Relaxed surfaces of Ta2CAs (P63/mmc)

Miller indices refer to the conventional cell with roughly a = 3.3 Å, c = 12.1 Å. A slab's termination, or an adsorbate's site, needn't be the most stable one. Unless it was free, the lattice is the bulk crystal's, which may come from another functional.

A (10-13) slab (20 As, 20 C and 40 Ta atoms), relaxed in r2SCAN:
80
Lattice="3.3362 0 0 0 29.2558 0 0 0 26.5369" pbc="T T F"
C 0 4.517 7.693
As 1.668 7.788 8.262
As 0 22.292 8.27
As 0 0.04 8.398
Ta 0 2.65 8.477
As 1.668 14.752 8.469
Ta 1.668 17.373 8.505
C 1.668 11.225 8.632
C 0 25.765 8.59
Ta 1.668 5.085 8.748
Ta 1.668 27.162 8.714
Ta 0 12.612 8.78
Ta 0 9.738 8.881
Ta 1.668 24.287 8.855
Ta 0 19.589 8.981
C 1.668 3.009 9.737
C 0 17.592 9.845
Ta 1.668 0.948 10.571
Ta 0 15.596 10.627
As 0 6.002 10.69
As 1.668 20.597 10.686
Ta 1.668 10.988 10.941
Ta 0 25.589 10.894
Ta 1.668 8.02 11.028
C 0 9.479 10.989
Ta 0 22.63 11.03
C 1.668 24.079 10.968
As 1.668 27.625 11.139
Ta 0 3.337 11.193
As 0 13.01 11.212
Ta 1.668 18.002 11.249
C 0 1.277 12.015
C 1.668 15.926 12.074
As 1.668 4.263 13.012
Ta 0 28.543 13.014
Ta 1.668 13.924 13.077
As 0 18.898 13.073
Ta 0 9.243 13.19
Ta 1.668 23.867 13.159
Ta 0 6.317 13.347
C 1.668 7.78 13.268
C 0 22.408 13.268
Ta 1.668 20.948 13.378
Ta 1.668 1.636 13.46
As 1.668 11.297 13.524
Ta 0 16.273 13.523
As 0 25.917 13.464
C 0 14.283 14.522
C 1.668 28.889 14.463
As 0 2.549 15.325
Ta 0 12.223 15.344
Ta 1.668 26.814 15.288
As 1.668 17.191 15.398
C 0 6.081 15.548
Ta 1.668 7.54 15.509
Ta 0 22.185 15.507
Ta 1.668 4.572 15.596
Ta 0 19.226 15.643
C 1.668 20.736 15.569
As 0 9.557 15.847
As 1.668 24.219 15.851
Ta 0 29.219 15.91
Ta 1.668 14.611 15.966
C 0 27.224 16.692
C 1.668 12.55 16.8
Ta 0 25.226 17.555
Ta 0 5.822 17.656
Ta 1.668 20.529 17.682
Ta 0 2.947 17.757
Ta 1.668 10.475 17.789
Ta 1.668 17.654 17.823
C 1.668 4.334 17.905
C 0 19.05 17.947
Ta 1.668 27.443 18.032
As 1.668 0.808 18.068
Ta 0 12.91 18.06
As 0 15.52 18.139
As 1.668 7.771 18.275
As 0 22.524 18.267
C 0 11.042 18.844

A (10-11) slab (16 As, 16 C and 32 Ta atoms), relaxed in r2SCAN:
64
Lattice="6.6724 0 0 1.6681 12.1324 0 0 0 26.1245" pbc="T T F"
As 1.708 2.529 7.491
As 4.962 2.519 7.479
C 6.673 5.684 7.761
Ta 3.337 0.643 8.472
Ta 6.67 0.676 8.455
Ta 1.593 6.424 8.775
Ta 5.078 6.423 8.774
C 3.326 11.445 8.869
C 6.68 11.446 8.883
Ta 3.336 4.015 9.046
Ta 6.675 4.011 8.989
As 3.336 8.165 9.691
Ta 1.664 10.23 9.661
Ta 5.007 10.222 9.656
As 6.672 8.135 9.889
C 1.651 4.925 10.225
C 5.02 4.928 10.226
As 3.335 1.931 10.574
As 6.673 1.911 10.587
Ta 3.335 12.107 11.121
Ta 6.672 12.109 11.122
Ta 3.334 5.864 11.362
Ta 6.674 5.874 11.398
C 1.666 10.744 11.716
C 5.006 10.742 11.702
Ta 1.668 3.507 11.868
Ta 5.003 3.507 11.867
Ta 3.341 9.421 12.338
Ta 6.667 9.409 12.339
As 1.679 7.421 12.729
As 4.992 7.418 12.729
C 3.337 4.346 13.064
C 6.672 4.346 13.061
As 1.657 1.271 13.395
As 5.017 1.274 13.395
Ta 1.663 11.403 13.786
Ta 5.01 11.415 13.786
Ta 1.668 5.185 14.256
Ta 5.005 5.185 14.258
C 3.339 10.081 14.408
C 6.67 10.083 14.423
Ta 3.335 2.818 14.727
Ta 6.675 2.828 14.762
Ta 1.669 8.717 15.004
Ta 5.005 8.715 15.002
As 3.336 6.782 15.537
As 6.673 6.762 15.55
C 1.685 3.767 15.899
C 4.988 3.764 15.899
As 3.337 0.557 16.236
As 6.673 0.527 16.433
Ta 3.34 10.595 16.464
Ta 6.67 10.602 16.468
Ta 3.333 4.681 17.135
Ta 6.673 4.677 17.079
C 4.996 9.378 17.241
Ta 1.743 2.269 17.35
C 1.678 9.379 17.255
Ta 4.931 2.269 17.35
Ta 3.338 8.016 17.67
Ta 6.672 8.05 17.652
C 3.336 3.008 18.364
As 1.628 6.163 18.634
As 5.047 6.173 18.646

A (0001) slab (4 As, 4 C and 8 Ta atoms), relaxed in r2SCAN:
16
Lattice="3.3362 0 0 0 5.7785 0 0 0 26.6833" pbc="T T F"
As 1.668 0.864 7.401
Ta 0 1.912 9.241
Ta 1.668 4.868 9.312
C 0 0.041 10.355
C 1.668 2.873 10.38
Ta 1.668 0.975 11.538
Ta 0 3.862 11.505
As 0 1.94 13.339
As 1.668 4.83 13.345
Ta 0 3.864 15.145
Ta 1.668 0.972 15.178
C 1.668 2.93 16.328
C 0 5.762 16.303
Ta 0 1.979 17.371
Ta 1.668 4.802 17.442
As 0 3.753 19.282
